Relaxed point defects in P2S3SeBr2Zn8 (P-4)

Each is one defect in a periodic cell, named by the atoms that it adds and removes. Nearby atoms may have rearranged, and its site needn't be the most stable one. Unless it was free, the lattice is the bulk crystal's, which may come from another functional.

One Br vacancy (Br7P8S12Se4Zn32, charge +1), relaxed in r2SCAN:
63
Lattice="-11.201 0 0 0 -11.201 0 -5.6005 -5.6005 11.0694" pbc="T T T"
P -11.199 -5.596 0.018
P -11.201 -0.01 0.011
Zn -4.453 -9.712 1.247
Zn -6.76 -7.099 1.246
Zn -10.038 -9.715 1.266
Zn -1.171 -7.094 1.263
Zn -10.048 -4.1 1.287
Zn -4.451 -4.093 1.285
Zn -6.754 -1.508 1.281
Zn -1.154 -1.5 1.286
Br -8.399 -11.205 2.784
Br -2.802 -11.189 2.781
S -11.202 -8.399 2.795
S -5.603 -8.4 2.783
Br -8.4 -5.609 2.78
Br -2.797 -5.59 2.782
S -11.203 -2.799 2.83
S -5.606 -2.799 2.82
Zn -9.992 -12.699 4.348
Zn -4.367 -12.716 4.336
Zn -12.429 -9.668 4.31
Zn -6.796 -9.701 4.305
Zn -9.983 -7.135 4.318
Zn -4.401 -7.107 4.302
Zn -12.414 -4.105 4.347
Zn -6.842 -4.095 4.332
S -13.985 -13.996 5.532
P -5.597 -11.209 5.529
S -8.379 -8.402 5.514
S -2.823 -8.402 5.518
P -5.601 -5.595 5.524
S -8.411 -2.797 5.531
P -11.226 -11.169 5.551
P -11.171 -5.624 5.556
Zn -9.507 -10.119 6.572
Zn -12.893 -6.676 6.57
Zn -7.091 -12.45 6.733
Zn -4.111 -9.971 6.741
Zn -7.092 -6.824 6.739
Zn -4.105 -4.347 6.719
Zn -12.709 -12.431 6.758
Zn -9.681 -4.363 6.756
Br -11.202 -14.003 8.267
Br -5.597 -14.004 8.275
S -14.024 -11.206 8.262
S -8.377 -11.206 8.257
Br -5.605 -8.399 8.262
S -14.023 -5.583 8.252
S -8.371 -5.584 8.261
Zn -12.69 -15.628 9.777
Zn -7.052 -15.617 9.806
Zn -15.347 -12.377 9.804
Zn -9.71 -12.371 9.772
Zn -7.058 -10.043 9.788
Zn -15.339 -6.756 9.779
Zn -12.87 -10.21 9.975
Zn -9.518 -6.584 9.972
Se -14.007 -14.005 11.052
Se -8.407 -14 11.055
P -11.17 -11.198 11.062
Se -14.011 -8.384 11.056
Se -8.393 -8.416 11.061
P -11.229 -5.614 11.054

One Br vacancy (Br7P8S12Se4Zn32, charge -1), relaxed in r2SCAN:
63
Lattice="-11.201 0 0 0 -11.201 0 -5.6005 -5.6005 11.0694" pbc="T T T"
P -5.568 -5.604 0.01
P -11.155 -5.618 0.065
Zn -4.436 -9.898 1.084
Zn -6.715 -7.146 1.237
Zn -4.405 -4.07 1.246
Zn -6.694 -1.497 1.177
Zn -10.026 -9.737 1.259
Zn -1.148 -7.131 1.28
Zn -10.038 -4.075 1.332
Zn -1.165 -1.507 1.255
S -5.574 -8.527 2.716
Br -8.375 -11.205 2.759
Br -2.764 -11.198 2.809
S -11.181 -8.432 2.818
Br -8.369 -5.593 2.783
Br -2.771 -5.593 2.777
S -5.589 -2.771 2.799
S -11.139 -2.683 2.877
Zn -4.409 -7.154 4.239
Zn -4.374 -12.679 4.335
Zn -12.371 -4.034 4.336
Zn -6.828 -4.043 4.33
Zn -12.364 -9.688 4.422
Zn -6.863 -9.662 4.355
Zn -9.948 -7.153 4.357
Zn -9.975 -12.535 4.507
S -13.964 -13.951 5.534
P -5.607 -11.177 5.542
S -2.823 -8.393 5.525
P -11.171 -5.591 5.518
P -5.56 -5.584 5.463
S -8.396 -13.963 5.562
S -8.39 -8.378 5.559
P -11.083 -10.974 5.8
Zn -12.803 -6.726 6.619
Zn -12.677 -12.332 6.718
Zn -7.133 -6.74 6.653
Zn -4.089 -4.333 6.708
Zn -7.167 -12.326 6.762
Zn -4.126 -9.945 6.778
Zn -9.664 -4.374 6.767
Zn -10.021 -9.376 7.403
S -8.44 -5.672 8.232
S -14.019 -5.599 8.233
Br -11.202 -14.006 8.271
Br -5.581 -13.999 8.273
S -14.016 -11.189 8.279
S -8.422 -11.128 8.298
Br -5.59 -8.386 8.265
Zn -10.048 -7.436 9.154
Zn -12.637 -15.751 9.819
Zn -7.17 -15.747 9.782
Zn -15.303 -12.395 9.822
Zn -9.682 -12.353 9.78
Zn -15.345 -6.781 9.757
Zn -12.741 -10.112 9.876
Zn -7.111 -10.111 9.901
P -11.061 -5.858 10.797
Se -13.956 -14.058 11.041
Se -8.394 -14.027 11.046
Se -14.008 -8.398 11.049
Se -8.397 -8.392 11.032
P -5.605 -5.609 11.052

One S vacancy (Br8P8S11Se4Zn32, charge +2), relaxed in r2SCAN:
63
Lattice="-11.201 0 0 0 -11.201 0 -5.6005 -5.6005 11.0694" pbc="T T T"
P -5.611 -11.2 0.002
P -11.188 -5.606 0.006
P -5.599 -5.59 0.01
Se -8.404 -2.799 -0.001
P -11.194 -0.009 0.004
Se -2.795 -2.8 0.059
Zn -10.02 -9.685 1.194
Zn -4.406 -9.729 1.238
Zn -6.785 -7.12 1.184
Zn -1.203 -7.081 1.226
Zn -10.056 -4.08 1.248
Zn -6.757 -1.513 1.244
Zn -4.452 -4.11 1.297
Zn -1.15 -1.477 1.295
S -11.233 -8.424 2.747
Br -8.407 -11.179 2.788
Br -2.802 -11.198 2.811
S -5.579 -8.372 2.751
Br -8.394 -5.62 2.786
Br -2.798 -5.597 2.8
S -11.196 -2.802 2.815
S -5.616 -2.788 2.816
Zn -6.436 -10.1 3.897
Zn -10.376 -6.702 3.893
Zn -9.978 -12.75 4.345
Zn -12.447 -9.651 4.328
Zn -4.354 -7.143 4.326
Zn -12.433 -4.056 4.346
Zn -6.83 -4.054 4.343
Zn -4.374 -12.749 4.356
P -11.239 -11.215 5.47
S -2.805 -8.404 5.534
P -5.56 -5.581 5.475
S -8.404 -2.802 5.532
S -2.799 -2.802 5.532
P -5.588 -11.243 5.601
P -11.221 -5.561 5.598
Zn -12.745 -12.431 6.716
Zn -4.06 -9.974 6.73
Zn -12.751 -6.828 6.727
Zn -9.657 -4.356 6.747
Zn -4.056 -4.364 6.721
Zn -7.148 -12.456 6.751
Zn -10.09 -10.364 7.172
Zn -6.701 -6.429 7.182
Br -11.195 -13.996 8.259
Br -5.606 -14.008 8.264
S -13.992 -11.189 8.253
S -8.37 -11.226 8.324
Br -11.185 -8.394 8.275
Br -5.621 -8.407 8.278
S -14.01 -5.608 8.253
S -8.429 -5.572 8.325
Zn -12.68 -15.655 9.773
Zn -7.071 -15.607 9.844
Zn -9.723 -12.39 9.846
Zn -15.321 -12.346 9.771
Zn -12.723 -10.059 9.836
Zn -15.281 -6.744 9.826
Zn -7.107 -10.024 9.887
Zn -9.686 -6.778 9.888
Se -14.007 -14.004 11
Se -8.407 -14.006 11.065

One S vacancy (Br8P8S11Se4Zn32, charge -2), relaxed in r2SCAN:
63
Lattice="-11.201 0 0 0 -11.201 0 -5.6005 -5.6005 11.0694" pbc="T T T"
P -5.627 -11.198 0.004
Se -8.457 -8.414 0.04
P -5.601 -5.608 0
P -11.189 -11.185 0.083
Zn -0.811 -7.381 1.129
Zn -6.801 -7.098 1.249
Zn -4.428 -9.722 1.265
Zn -10.638 -9.273 1.32
Zn -4.419 -4.152 1.295
Zn -10.022 -4.127 1.286
Zn -6.786 -1.468 1.303
Zn -1.199 -1.484 1.285
Br -8.386 -11.219 2.807
Br -2.805 -11.208 2.778
S -5.601 -8.399 2.799
Br -8.413 -5.599 2.788
Br -2.777 -5.611 2.772
S -11.203 -2.807 2.801
S -5.596 -2.809 2.799
Zn -9.936 -12.729 4.313
Zn -4.358 -12.687 4.289
Zn -6.834 -9.704 4.325
Zn -4.338 -7.119 4.328
Zn -12.438 -4.108 4.315
Zn -6.831 -4.128 4.294
Zn -11.875 -9.323 4.392
Zn -10.376 -7.507 4.441
P -11.216 -11.26 5.494
P -5.576 -11.197 5.531
S -13.957 -8.388 5.513
P -11.181 -5.592 5.504
P -5.6 -5.618 5.519
S -8.365 -2.817 5.531
S -2.823 -2.814 5.514
S -8.372 -8.424 5.559
Zn -12.726 -12.442 6.709
Zn -7.07 -12.441 6.744
Zn -9.644 -10.067 6.661
Zn -4.038 -9.945 6.679
Zn -7.092 -6.867 6.73
Zn -12.743 -6.76 6.708
Zn -9.663 -4.399 6.702
Zn -4.12 -4.37 6.733
S -13.976 -11.176 8.239
S -8.402 -5.633 8.246
Br -11.226 -14.011 8.263
Br -5.602 -14.01 8.285
S -8.39 -11.231 8.26
Br -11.194 -8.409 8.25
Br -5.573 -8.384 8.283
S -14.023 -5.57 8.276
Zn -12.732 -15.603 9.847
Zn -9.736 -12.385 9.786
Zn -15.245 -12.299 9.842
Zn -12.66 -10.022 9.787
Zn -7.103 -10.031 9.788
Zn -9.754 -6.757 9.786
Zn -7.136 -15.724 9.858
Zn -15.31 -6.711 9.858
Se -8.44 -14.006 11.015
P -5.603 -11.153 11.041
Se -13.991 -8.395 11.066
Se -8.43 -8.401 11.052

One S vacancy (Br8P8S11Se4Zn32, charge -1, atomic moments summing to 0.6 μB), relaxed in r2SCAN:
63
Lattice="-11.201 0 0 0 -11.201 0 -5.6005 -5.6005 11.0694" pbc="T T T"
P -5.614 -11.203 0.009
P -11.18 -5.612 0.015
P -5.612 -5.615 0.002
Se -8.407 -2.797 0.005
P -11.2 -11.122 0.114
Se -8.471 -8.412 0.074
Zn -0.908 -7.36 1.202
Zn -4.428 -9.738 1.291
Zn -6.802 -7.091 1.278
Zn -10.016 -4.14 1.306
Zn -4.425 -4.142 1.274
Zn -6.78 -1.478 1.298
Zn -1.191 -1.462 1.302
Zn -10.536 -9.274 1.399
Br -2.76 -5.636 2.748
Br -8.396 -11.205 2.786
Br -2.783 -11.178 2.805
S -5.601 -8.403 2.802
Br -8.429 -5.626 2.816
S -11.202 -2.806 2.805
S -5.592 -2.814 2.799
Zn -9.939 -12.703 4.299
Zn -4.361 -12.699 4.299
Zn -6.835 -9.716 4.309
Zn -11.993 -9.341 4.278
Zn -10.305 -7.48 4.332
Zn -4.341 -7.114 4.309
Zn -12.437 -4.12 4.302
Zn -6.831 -4.119 4.304
P -11.192 -11.18 5.463
P -5.584 -11.201 5.529
S -13.939 -8.394 5.476
S -8.402 -8.426 5.514
P -11.208 -5.657 5.476
P -5.594 -5.62 5.517
S -8.389 -2.816 5.521
S -2.802 -2.812 5.51
Zn -12.713 -12.4 6.666
Zn -7.082 -12.447 6.74
Zn -9.637 -10.039 6.701
Zn -4.038 -9.951 6.673
Zn -7.109 -6.859 6.714
Zn -12.758 -6.784 6.733
Zn -9.675 -4.433 6.663
Zn -4.106 -4.371 6.731
Br -11.226 -14.022 8.232
S -13.972 -11.181 8.229
S -8.409 -5.63 8.238
Br -5.594 -14.009 8.282
S -8.38 -11.226 8.274
Br -11.204 -8.408 8.26
Br -5.574 -8.381 8.297
S -14.022 -5.573 8.288
Zn -7.133 -15.71 9.833
Zn -9.73 -12.378 9.793
Zn -15.235 -12.315 9.825
Zn -7.083 -10.056 9.831
Zn -12.673 -10.024 9.794
Zn -9.744 -6.765 9.787
Zn -12.733 -15.615 9.865
Zn -15.311 -6.681 9.895
Se -8.425 -14.015 11.048
Se -8.406 -8.397 11.062

One Se vacancy (Br8P8S12Se3Zn32, charge +2), relaxed in r2SCAN:
63
Lattice="-11.201 0 0 0 -11.201 0 -5.6005 -5.6005 11.0694" pbc="T T T"
P -5.591 -11.189 0.062
P -11.201 -5.615 0.055
Zn -4.452 -4.099 1.24
Zn -6.772 -1.52 1.247
Zn -1.158 -1.504 1.235
Zn -4.411 -9.681 1.288
Zn -1.182 -7.125 1.275
Zn -10.031 -4.081 1.253
Zn -10.358 -10.054 1.641
Zn -6.432 -6.757 1.642
Br -8.395 -11.165 2.773
Br -2.791 -11.192 2.763
Br -8.398 -5.639 2.775
Br -2.808 -5.61 2.757
S -11.193 -2.794 2.783
S -5.616 -2.806 2.788
S -11.222 -8.38 2.856
S -5.579 -8.426 2.864
Zn -9.992 -12.745 4.345
Zn -4.387 -12.711 4.293
Zn -12.42 -4.102 4.284
Zn -12.453 -9.711 4.367
Zn -6.847 -9.672 4.404
Zn -9.957 -7.133 4.402
Zn -4.348 -7.097 4.373
Zn -6.811 -4.062 4.353
P -11.186 -11.209 5.539
P -5.604 -11.217 5.522
S -13.996 -8.4 5.528
P -11.192 -5.584 5.521
P -5.609 -5.596 5.538
S -8.4 -2.798 5.53
S -2.798 -2.803 5.468
S -8.399 -8.398 5.586
Zn -12.733 -12.448 6.663
Zn -7.139 -12.411 6.72
Zn -4.107 -9.946 6.686
Zn -12.688 -6.851 6.691
Zn -9.656 -4.388 6.716
Zn -4.066 -4.352 6.66
Zn -9.697 -9.979 6.769
Zn -7.099 -6.816 6.773
S -13.977 -11.173 8.197
S -14.018 -5.616 8.198
Br -11.241 -14.006 8.275
Br -5.561 -14.002 8.278
S -8.393 -11.202 8.273
Br -11.207 -8.393 8.295
Br -5.59 -8.407 8.29
S -8.402 -5.589 8.275
Zn -15.645 -12.034 9.418
Zn -12.344 -4.769 9.423
Zn -7.114 -15.632 9.81
Zn -9.68 -12.361 9.805
Zn -12.72 -10.018 9.782
Zn -7.097 -10.046 9.828
Zn -15.275 -6.778 9.776
Zn -9.692 -6.747 9.828
P -11.213 -11.199 11.006
Se -14.004 -8.401 11.048
P -5.585 -5.609 11.007
Se -8.403 -14 11.067
Se -8.404 -8.404 11.065

One Se vacancy (Br8P8S12Se3Zn32, charge -2), relaxed in r2SCAN:
63
Lattice="-11.201 0 0 0 -11.201 0 -5.6005 -5.6005 11.0694" pbc="T T T"
P -11.079 -11.066 0.021
P -5.687 -5.743 0.031
P -0.046 -5.5 0.015
Se -8.391 -2.812 0.002
P -5.561 -0.088 0.017
Se -2.806 -2.79 0.075
Zn -9.863 -9.029 0.364
Zn -6.825 -7.769 0.552
Zn -4.442 -9.755 1.282
Zn -1.121 -7.081 1.258
Zn -4.496 -4.23 1.293
Zn -10.047 -4.089 1.326
Zn -6.749 -1.513 1.327
Zn -1.092 -1.366 1.269
S -11.132 -8.403 2.726
S -5.639 -8.409 2.748
Br -8.366 -11.259 2.799
Br -2.77 -11.189 2.824
Br -8.438 -5.555 2.797
Br -2.82 -5.612 2.824
S -5.598 -2.864 2.839
S -11.22 -2.74 2.831
Zn -9.959 -12.655 4.338
Zn -6.807 -9.72 4.265
Zn -12.347 -9.589 4.304
Zn -4.434 -7.197 4.325
Zn -10.024 -7.095 4.269
Zn -6.86 -4.151 4.346
Zn -4.39 -12.753 4.353
Zn -12.411 -4.062 4.355
P -11.228 -11.168 5.545
P -5.585 -11.197 5.529
S -8.407 -8.403 5.49
P -11.218 -5.608 5.55
S -8.411 -2.799 5.529
S -13.996 -14 5.563
S -13.986 -8.388 5.593
P -5.578 -5.631 5.551
Zn -7.115 -12.416 6.721
Zn -9.686 -9.957 6.721
Zn -7.125 -6.846 6.714
Zn -9.692 -4.375 6.734
Zn -12.731 -12.381 6.792
Zn -4.048 -10.043 6.783
Zn -12.751 -6.74 6.828
Zn -4.066 -4.415 6.787
Br -11.117 -13.974 8.199
Br -5.714 -14.03 8.163
S -8.388 -11.156 8.257
Br -11.229 -8.428 8.287
Br -5.571 -8.38 8.272
S -8.409 -5.638 8.256
S -14.099 -11.344 8.377
S -13.915 -5.428 8.406
Zn -7.063 -15.674 9.776
Zn -9.712 -12.341 9.778
Zn -12.75 -10.145 9.844
Zn -7.106 -9.966 9.809
Zn -9.703 -6.818 9.8
Zn -15.245 -6.693 9.835
Zn -15.381 -12.607 10.128
Zn -12.696 -15.365 10.258
Se -8.392 -14.011 11.051

One Se vacancy (Br8P8S12Se3Zn32, charge -1, atomic moments summing to 0.6 μB), relaxed in r2SCAN:
63
Lattice="-11.201 0 0 0 -11.201 0 -5.6005 -5.6005 11.0694" pbc="T T T"
P -5.62 -11.201 0.036
P -11.082 -11.044 0.012
P -5.699 -5.751 0.012
P -11.196 -5.588 0.032
Se -2.807 -2.789 0.051
Zn -9.821 -9.095 0.557
Zn -6.858 -7.702 0.684
Zn -4.415 -9.74 1.308
Zn -1.161 -7.094 1.287
Zn -4.502 -4.231 1.278
Zn -10.012 -4.122 1.321
Zn -6.792 -1.47 1.329
Zn -1.091 -1.364 1.264
S -11.088 -8.402 2.707
S -5.668 -8.406 2.743
Br -8.396 -11.231 2.798
Br -2.768 -11.183 2.808
Br -8.406 -5.58 2.788
Br -2.819 -5.622 2.808
S -11.204 -2.757 2.801
S -5.609 -2.845 2.803
Zn -4.398 -12.759 4.338
Zn -9.961 -12.675 4.332
Zn -6.825 -9.726 4.279
Zn -12.327 -9.615 4.285
Zn -4.437 -7.176 4.327
Zn -9.989 -7.088 4.274
Zn -12.407 -4.05 4.345
Zn -6.848 -4.134 4.332
S -14.002 -14.001 5.546
P -11.216 -11.18 5.545
P -5.584 -11.202 5.523
S -8.404 -8.404 5.505
P -11.213 -5.604 5.528
S -8.405 -2.801 5.535
S -13.98 -8.397 5.556
P -5.584 -5.615 5.554
Zn -7.111 -12.413 6.723
Zn -9.678 -9.967 6.729
Zn -7.128 -6.837 6.721
Zn -9.695 -4.379 6.728
Zn -12.726 -12.401 6.774
Zn -4.056 -10.031 6.77
Zn -12.735 -6.756 6.794
Zn -4.065 -4.402 6.78
Br -11.179 -14.001 8.248
Br -5.654 -14.009 8.222
S -8.384 -11.175 8.269
Br -11.234 -8.421 8.294
Br -5.57 -8.387 8.286
S -8.424 -5.63 8.264
S -14.08 -11.34 8.36
S -13.922 -5.447 8.382
Zn -7.076 -15.667 9.772
Zn -9.719 -12.355 9.775
Zn -12.746 -10.118 9.827
Zn -7.07 -10.016 9.825
Zn -9.754 -6.773 9.818
Zn -15.261 -6.694 9.825
Zn -15.297 -12.61 10.065
Zn -12.786 -15.364 10.176
Se -8.397 -14.012 11.052
Se -13.997 -8.403 11.063

One P vacancy (Br8P7S12Se4Zn32, charge +3), relaxed in r2SCAN:
63
Lattice="-11.201 0 0 0 -11.201 0 -5.6005 -5.6005 11.0694" pbc="T T T"
Se -2.805 -2.806 -0.001
P -5.6 -5.599 0.062
Zn -10.058 -9.71 1.177
Zn -4.481 -9.673 1.232
Zn -1.172 -7.082 1.234
Zn -10.029 -4.124 1.238
Zn -6.725 -1.531 1.227
Zn -1.141 -1.484 1.184
Zn -6.779 -7.092 1.293
Zn -4.423 -4.112 1.301
Br -8.463 -11.205 2.836
Br -2.75 -11.19 2.836
S -11.165 -8.411 2.784
S -5.601 -8.403 2.806
Br -8.41 -5.58 2.793
Br -2.778 -5.61 2.789
S -11.23 -2.784 2.783
S -5.602 -2.793 2.805
Zn -9.487 -13.157 3.891
Zn -12.909 -9.249 3.886
Zn -4.437 -12.721 4.344
Zn -6.768 -9.685 4.338
Zn -9.99 -7.067 4.301
Zn -4.413 -7.083 4.3
Zn -12.41 -4.129 4.298
Zn -6.782 -4.112 4.308
P -5.598 -11.199 5.543
S -8.374 -8.357 5.463
P -11.199 -5.596 5.521
P -5.599 -5.603 5.528
S -2.828 -2.847 5.467
S -2.846 -8.368 5.583
S -8.351 -2.833 5.592
Zn -12.719 -6.766 6.722
Zn -7.09 -6.789 6.75
Zn -9.677 -4.435 6.727
Zn -4.111 -4.417 6.747
Zn -7.07 -12.411 6.762
Zn -4.131 -9.978 6.76
Zn -13.156 -12.915 7.173
Zn -9.246 -9.488 7.17
Br -11.199 -13.942 8.215
Br -11.197 -8.457 8.216
Br -5.582 -13.983 8.26
S -13.983 -11.162 8.268
S -8.413 -11.23 8.275
Br -5.617 -8.413 8.261
S -13.997 -5.597 8.255
S -8.397 -5.601 8.259
Zn -12.724 -15.681 9.833
Zn -7.084 -15.62 9.773
Zn -15.312 -12.359 9.828
Zn -7.075 -10.034 9.827
Zn -15.311 -6.772 9.772
Zn -9.664 -6.717 9.84
Zn -9.714 -12.328 9.884
Zn -12.684 -10.063 9.884
P -5.599 -5.6 11.01
Se -13.989 -13.997 11.062
Se -8.401 -14.006 11.056
P -16.798 -11.203 11.068
Se -14.005 -8.394 11.056
P -11.199 -5.603 11.068

One P vacancy (Br8P7S12Se4Zn32, charge -3), relaxed in r2SCAN:
63
Lattice="-11.201 0 0 0 -11.201 0 -5.6005 -5.6005 11.0694" pbc="T T T"
P -11.193 -11.202 0.01
P -11.178 -5.59 0.007
Zn -6.75 -7.084 1.243
Zn -4.38 -9.757 1.255
Zn -10.036 -9.702 1.305
Zn -1.041 -7.175 1.277
Zn -4.452 -4.109 1.258
Zn -10.146 -4.016 1.304
Zn -1.167 -1.487 1.307
Zn -6.83 -1.442 1.268
Br -2.855 -11.258 2.738
Br -8.352 -11.131 2.743
Br -8.409 -5.583 2.747
Br -2.785 -5.613 2.747
S -5.529 -8.374 2.757
S -5.674 -2.815 2.765
S -11.231 -8.497 2.86
S -11.17 -2.686 2.868
Zn -4.432 -12.723 4.275
Zn -6.766 -9.678 4.259
Zn -10.033 -7.177 4.332
Zn -6.843 -4.105 4.342
Zn -12.372 -4.026 4.324
Zn -4.361 -7.099 4.351
Zn -12.095 -9.899 5.164
Zn -10.313 -12.528 5.266
S -8.292 -8.329 5.417
S -2.909 -2.876 5.419
P -5.606 -11.199 5.527
P -11.203 -5.6 5.535
P -5.602 -5.6 5.532
S -2.844 -8.332 5.587
S -8.353 -2.876 5.596
Zn -12.649 -12.186 5.992
Zn -9.745 -10.217 5.987
Zn -7.199 -12.372 6.715
Zn -4.027 -10.007 6.711
Zn -7.092 -6.836 6.731
Zn -4.111 -4.363 6.729
Zn -12.742 -6.793 6.759
Zn -9.669 -4.409 6.767
S -13.915 -11.241 8.182
S -8.483 -11.147 8.212
Br -11.132 -14.063 8.337
Br -5.582 -13.982 8.288
Br -5.614 -8.408 8.288
Br -11.252 -8.345 8.306
S -8.388 -5.661 8.286
S -14.015 -5.54 8.282
Zn -12.687 -10.034 9.73
Zn -7.079 -15.659 9.793
Zn -12.648 -15.588 9.792
Zn -9.696 -12.362 9.766
Zn -15.228 -12.257 9.774
Zn -7.146 -10.142 9.79
Zn -9.754 -6.819 9.797
Zn -15.302 -6.747 9.803
P -11.2 -11.192 11.036
Se -14.008 -13.977 11.056
Se -8.37 -14.002 11.05
Se -14.021 -8.412 11.054
Se -8.391 -8.426 11.063
P -11.207 -5.607 11.063

One P vacancy (Br8P7S12Se4Zn32, charge +1), relaxed in r2SCAN:
63
Lattice="-11.201 0 0 0 -11.201 0 -5.6005 -5.6005 11.0694" pbc="T T T"
Se -2.774 -8.403 -0.001
P -5.615 -5.604 0.021
Se -2.795 -2.84 0.015
P -5.624 -0.018 0.031
Zn -4.467 -9.684 1.242
Zn -1.074 -7.079 1.17
Zn -1.087 -1.573 1.241
Zn -9.975 -9.806 1.259
Zn -6.789 -7.108 1.251
Zn -10.02 -4.079 1.303
Zn -4.466 -4.117 1.297
Zn -6.799 -1.505 1.288
Br -2.786 -5.657 2.74
Br -2.761 -11.176 2.824
S -11.142 -8.406 2.785
S -5.628 -8.409 2.796
Br -8.413 -5.616 2.798
S -5.638 -2.803 2.817
Br -8.521 -11.21 2.901
S -11.189 -2.784 2.859
Zn -12.875 -9.267 3.902
Zn -6.836 -9.778 4.254
Zn -9.992 -7.072 4.347
Zn -4.475 -7.066 4.303
Zn -12.469 -4.123 4.28
Zn -6.915 -4.042 4.344
Zn -4.433 -12.802 4.404
Zn -10.447 -12.719 4.817
P -5.625 -11.228 5.536
S -8.368 -8.383 5.482
P -11.207 -5.574 5.532
P -5.627 -5.535 5.526
S -2.787 -2.816 5.508
S -8.493 -13.974 5.571
S -2.874 -8.361 5.56
Zn -12.35 -12.406 6.373
Zn -7.127 -12.472 6.721
Zn -4.06 -10.094 6.734
Zn -12.731 -6.765 6.708
Zn -4.068 -4.363 6.728
Zn -7.079 -6.79 6.752
Zn -9.695 -4.388 6.786
Zn -9.306 -9.593 7.108
S -13.789 -11.276 8.074
Br -11.179 -8.459 8.209
Br -5.589 -8.432 8.234
Br -11.175 -14.03 8.308
Br -5.589 -13.993 8.276
S -8.393 -11.239 8.298
S -14.002 -5.604 8.255
S -8.401 -5.636 8.284
Zn -15.173 -12.349 9.68
Zn -12.677 -15.654 9.792
Zn -7.069 -15.652 9.791
Zn -9.753 -12.392 9.84
Zn -12.711 -10.115 9.778
Zn -7.031 -10.05 9.833
Zn -15.302 -6.78 9.787
Zn -9.667 -6.736 9.889
Se -14.001 -14.025 11.049
P -16.662 -11.192 11.011
Se -13.985 -8.422 11.029
P -5.597 -5.633 11.054

One P vacancy (Br8P7S12Se4Zn32, charge -1), relaxed in r2SCAN:
63
Lattice="-11.201 0 0 0 -11.201 0 -5.6005 -5.6005 11.0694" pbc="T T T"
P -11.192 -11.198 0.009
Se -8.416 -8.387 0.009
Se -8.421 -2.818 0.003
Se -2.78 -2.815 0.018
P -11.182 -5.589 0.146
Zn -4.448 -9.706 1.191
Zn -6.763 -7.071 1.245
Zn -6.759 -1.49 1.218
Zn -10.057 -9.711 1.313
Zn -4.441 -4.125 1.253
Zn -1.142 -1.478 1.306
Zn -1.107 -7.181 1.384
Zn -10.074 -4.009 1.41
Br -8.315 -11.159 2.686
Br -2.901 -11.24 2.664
S -5.566 -8.38 2.766
Br -8.42 -5.62 2.805
Br -2.764 -5.572 2.796
S -5.636 -2.82 2.776
S -11.291 -8.612 2.984
S -11.112 -2.569 2.984
Zn -4.415 -12.727 4.287
Zn -6.782 -9.682 4.281
Zn -4.369 -7.076 4.31
Zn -6.84 -4.113 4.323
Zn -10.048 -7.211 4.392
Zn -12.342 -3.996 4.378
Zn -12.587 -10.002 4.627
Zn -9.859 -12.392 4.661
S -2.798 -13.959 5.497
P -5.596 -11.201 5.533
S -8.399 -8.461 5.504
P -11.191 -5.598 5.541
P -5.605 -5.601 5.532
S -2.861 -8.321 5.574
S -8.347 -2.862 5.579
Zn -12.967 -11.858 6.12
Zn -9.444 -10.543 6.155
Zn -7.114 -6.863 6.722
Zn -4.089 -4.345 6.719
Zn -7.074 -12.472 6.772
Zn -4.13 -9.913 6.768
Zn -12.707 -6.808 6.769
Zn -9.682 -4.384 6.776
Br -11.178 -13.967 8.213
S -13.995 -11.169 8.233
Br -11.219 -8.45 8.198
Br -5.56 -13.989 8.318
S -8.395 -11.219 8.251
Br -5.641 -8.415 8.32
S -14.015 -5.56 8.262
S -8.39 -5.65 8.265
Zn -12.661 -10.005 9.743
Zn -7.103 -15.67 9.809
Zn -12.665 -15.584 9.757
Zn -9.731 -12.392 9.751
Zn -9.734 -6.831 9.762
Zn -15.285 -6.74 9.819
Zn -15.256 -12.25 9.862
Zn -7.117 -10.137 9.873
P -11.198 -11.199 11.033
P -11.205 -5.61 11.002
Se -8.368 -13.987 11.063

One P vacancy (Br8P7S12Se4Zn32, charge +2, atomic moments summing to 0.5 μB), relaxed in r2SCAN:
63
Lattice="-11.201 0 0 0 -11.201 0 -5.6005 -5.6005 11.0694" pbc="T T T"
Se -8.408 -2.786 0
P -5.596 -5.601 0.06
Zn -10.047 -9.706 1.181
Zn -4.457 -9.693 1.243
Zn -1.158 -7.088 1.24
Zn -10.041 -4.116 1.244
Zn -6.742 -1.502 1.242
Zn -1.149 -1.486 1.181
Zn -6.771 -7.095 1.297
Zn -4.428 -4.105 1.304
Br -8.441 -11.17 2.83
Br -2.753 -11.236 2.817
S -11.154 -8.414 2.784
S -5.59 -8.411 2.806
Br -8.413 -5.59 2.784
Br -2.777 -5.619 2.787
S -11.251 -2.789 2.781
S -5.613 -2.785 2.803
Zn -12.991 -9.19 3.808
Zn -9.398 -2.033 3.78
Zn -4.418 -12.72 4.33
Zn -6.773 -9.695 4.331
Zn -9.987 -7.071 4.301
Zn -4.408 -7.089 4.307
Zn -12.419 -4.133 4.295
Zn -6.804 -4.111 4.297
P -5.592 -11.205 5.543
S -8.369 -8.361 5.458
P -11.198 -5.598 5.524
P -5.605 -5.598 5.519
S -2.823 -2.851 5.465
S -2.853 -8.364 5.6
S -8.354 -2.833 5.592
Zn -12.722 -6.768 6.729
Zn -7.092 -6.796 6.737
Zn -9.675 -4.43 6.736
Zn -4.11 -4.412 6.737
Zn -7.076 -12.415 6.758
Zn -4.131 -9.974 6.768
Zn -13.231 -12.989 7.27
Zn -9.172 -9.392 7.276
Br -11.168 -13.95 8.221
Br -11.234 -8.451 8.237
Br -5.58 -13.991 8.266
S -8.417 -11.244 8.276
S -13.981 -11.139 8.282
Br -5.621 -8.412 8.269
S -13.996 -5.582 8.258
S -8.395 -5.613 8.26
Zn -12.709 -15.645 9.818
Zn -7.081 -15.624 9.767
Zn -15.314 -12.347 9.82
Zn -7.085 -10.036 9.818
Zn -15.306 -6.77 9.771
Zn -9.688 -6.735 9.822
Zn -9.712 -12.348 9.885
Zn -12.68 -10.046 9.888
P -5.594 -5.598 11.015
Se -13.989 -13.982 11.057
Se -8.388 -14.018 11.064
P -5.602 -11.198 11.065
Se -8.417 -8.41 11.061
P -11.202 -5.596 11.061
